Relaxed structures: AuCdGaTe3

In AuCdGaTe3, every Au atom was replaced by Li, Na, K or Cu. Each began in the structure of AuCdGaTe3, and the atoms and the lattice relaxed within its symmetry.

AuCdGaTe3 (Cm), relaxed in GAM (VASP):
{"group": "Cm", "cell": {"a": 15.303, "b": 4.63, "c": 6.575, "beta": 115.4}, "sites": [["Au", "2a", 0.4951, 0.5, 0.9836], ["Cd", "2a", 0.1739, 0.5, 0.6814], ["Ga", "2a", 0.3399, 0, 0.367], ["Te", "2a", 0.1732, 0, 0.412], ["Te", "2a", 0.3438, 0.5, 0.1263], ["Te", "2a", 0.4988, 0, 0.7576]]}

AuCdGaTe3 (Cm), relaxed in r2SCAN (our DFT code):
{"group": "Cm", "cell": {"a": 14.791, "b": 4.488, "c": 6.373, "beta": 115.42}, "sites": [["Au", "2a", 0.0026, 0, 0.998], ["Cd", "2a", 0.3271, 0, 0.3338], ["Ga", "2a", 0.16, 0.5, 0.684], ["Te", "2a", 0.0007, 0.5, 0.7606], ["Te", "2a", 0.1567, 0, 0.4364], ["Te", "2a", 0.3281, 0.5, 0.0657]]}

LiCdGaTe3 (Cm), relaxed in r2SCAN (our DFT code):
{"group": "Cm", "cell": {"a": 14.835, "b": 4.412, "c": 6.431, "beta": 115.57}, "sites": [["Cd", "2a", 0.1708, 0.5, 0.6822], ["Ga", "2a", 0.3402, 0, 0.3646], ["Li", "2a", 0.0014, 0, 0.998], ["Te", "2a", 0.1733, 0, 0.4095], ["Te", "2a", 0.3421, 0.5, 0.1202], ["Te", "2a", 0.497, 0, 0.7535]]}

NaCdGaTe3 (Cm), relaxed in r2SCAN (our DFT code):
{"group": "Cm", "cell": {"a": 15.359, "b": 4.451, "c": 6.841, "beta": 116.16}, "sites": [["Cd", "2a", 0.1742, 0.5, 0.6674], ["Ga", "2a", 0.3384, 0, 0.3137], ["Na", "2a", 0.4991, 0.5, 0.9898], ["Te", "2a", 0.1862, 0, 0.9332], ["Te", "2a", 0.3274, 0.5, 0.5323], ["Te", "2a", 0.4994, 0, 0.2849]]}

CuCdGaTe3 (Cm), relaxed in GAM (VASP):
{"group": "Cm", "cell": {"a": 15.017, "b": 4.523, "c": 6.441, "beta": 115.33}, "sites": [["Cd", "2a", 0.1691, 0.5, 0.6804], ["Cu", "2a", 0.0012, 0, 0.9935], ["Ga", "2a", 0.3411, 0, 0.365], ["Te", "2a", 0.1676, 0, 0.3949], ["Te", "2a", 0.3493, 0.5, 0.1193], ["Te", "2a", 0.4964, 0, 0.7748]]}

CuCdGaTe3 (Cm), relaxed in r2SCAN (our DFT code):
{"group": "Cm", "cell": {"a": 14.522, "b": 4.373, "c": 6.23, "beta": 115.32}, "sites": [["Cd", "2a", 0.169, 0.5, 0.6808], ["Cu", "2a", 0.0011, 0, 0.9969], ["Ga", "2a", 0.3415, 0, 0.3638], ["Te", "2a", 0.166, 0, 0.3911], ["Te", "2a", 0.3503, 0.5, 0.1162], ["Te", "2a", 0.4969, 0, 0.779]]}
